Relaxed structures from a DFT study of S substituting for W at the coincidence interface of tetragonal WSi2(110) with Ti-terminated TiN(111)

They can include metastable forms and reference structures, such as a clean host or a free molecule. Learned potentials proposed many of the starting structures, and made any amorphous part.

A slab (N27SSi48Ti36W23, net moment 5.3 μB), relaxed in r2SCAN with the first 30 atoms held:
135
Lattice="9.0291 0 0 4.4596 7.8509 0 0 0 33.88" pbc="T T F"
N 1.391 0.818 12.52
N 4.408 0.818 12.522
N 7.414 0.821 12.527
N 2.881 3.44 12.522
N 5.901 3.442 12.517
N 8.901 3.417 12.461
N 4.369 6.053 12.527
N 7.361 6.063 12.461
N 10.404 6.063 12.454
Ti 8.886 5.18 13.422
Ti 10.402 2.576 13.632
Ti 7.371 7.783 13.632
Ti 4.413 2.576 13.725
Ti 7.414 2.59 13.675
Ti 5.907 5.179 13.675
Ti 11.871 5.183 13.668
Ti 10.363 7.774 13.668
Ti 13.374 7.792 13.751
Si 8.937 2.497 15.885
Si 11.16 3.834 15.91
Si 6.61 3.855 15.916
Si 6.579 6.549 15.885
Si 11.193 6.523 15.89
Si 8.839 7.822 15.91
W 6.65 1.259 16.034
W 4.373 5.172 16.034
W 8.887 5.18 15.976
W 2.151 1.26 16.056
Si 4.372 2.553 16.194
Si 13.402 7.808 16.215
Ti 4.405 2.571 6.505
Ti 7.4 2.57 6.503
Ti 10.422 2.561 6.504
Ti 5.883 5.177 6.503
Ti 8.901 5.188 6.504
Ti 11.903 5.186 6.503
Ti 7.367 7.809 6.504
Ti 10.382 7.8 6.503
Ti 13.396 7.805 6.502
N 2.901 1.696 7.611
N 5.909 1.692 7.612
N 8.915 1.693 7.608
N 4.383 4.314 7.612
N 7.395 4.312 7.606
N 10.406 4.308 7.605
N 5.869 6.927 7.608
N 8.879 6.932 7.605
N 11.896 6.932 7.609
Ti 1.398 0.821 8.82
Ti 4.408 0.823 8.82
Ti 7.418 0.823 8.826
Ti 2.886 3.438 8.82
Ti 5.894 3.438 8.82
Ti 8.904 3.436 8.802
Ti 4.372 6.056 8.826
Ti 7.379 6.057 8.802
Ti 10.393 6.057 8.802
N 8.891 5.183 10.044
N 4.398 2.567 10.084
N 7.404 2.555 10.064
N 10.416 2.556 10.064
N 5.871 5.187 10.064
N 11.913 5.187 10.065
N 7.36 7.807 10.064
N 10.388 7.808 10.065
N 13.386 7.799 10.072
Ti 2.905 1.698 11.334
Ti 5.899 1.695 11.348
Ti 8.918 1.697 11.312
Ti 4.381 4.304 11.348
Ti 7.372 4.299 11.268
Ti 10.421 4.304 11.269
Ti 5.873 6.928 11.312
Ti 8.883 6.947 11.269
Ti 11.88 6.922 11.316
Si 5.533 0.598 18.247
Si 7.779 1.912 18.246
Si 3.246 4.527 18.246
Si 7.772 4.531 18.208
Si 5.499 5.831 18.245
Si 10.005 5.831 18.201
Si 1.036 0.61 18.312
Si 3.251 1.899 18.306
W 5.529 3.227 18.277
W 10.026 3.219 18.25
W 7.746 7.139 18.25
W 12.244 7.133 18.283
W 2.14 1.253 20.548
W 6.652 1.262 20.523
Si 4.402 2.569 20.547
Si 8.909 2.571 20.523
Si 6.639 3.871 20.541
Si 11.14 3.871 20.516
W 4.375 5.173 20.529
W 8.888 5.18 20.53
Si 6.632 6.488 20.519
Si 11.136 6.491 20.546
Si 8.864 7.786 20.52
Si 13.367 7.789 20.549
Si 1.011 0.591 22.831
Si 5.547 0.6 22.799
Si 3.259 1.904 22.808
Si 7.772 1.895 22.799
W 5.519 3.212 22.817
W 10.026 3.212 22.793
Si 3.246 4.537 22.792
Si 7.773 4.532 22.798
Si 5.486 5.84 22.793
Si 10.016 5.832 22.823
W 7.748 7.143 22.793
W 12.25 7.151 22.781
Si 8.923 2.567 25.043
W 4.359 5.199 25.014
Si 8.854 7.781 25.043
W 2.131 1.235 25.062
W 6.663 1.241 25.116
Si 4.385 2.582 25.105
Si 6.624 3.885 25.104
Si 11.15 3.862 25.064
W 8.907 5.179 25.061
Si 6.628 6.484 25.063
Si 11.177 6.506 25.181
Si 13.343 7.766 25.183
W 10.027 3.183 27.201
W 5.482 3.27 27.235
W 7.772 7.125 27.201
Si 5.462 0.597 27.295
Si 7.816 1.967 27.295
Si 3.263 4.518 27.272
Si 5.493 5.816 27.272
Si 1.094 0.587 27.37
Si 3.221 1.89 27.391
Si 7.799 4.554 27.391
Si 9.982 5.76 27.37
S 6.457 1.595 28.99
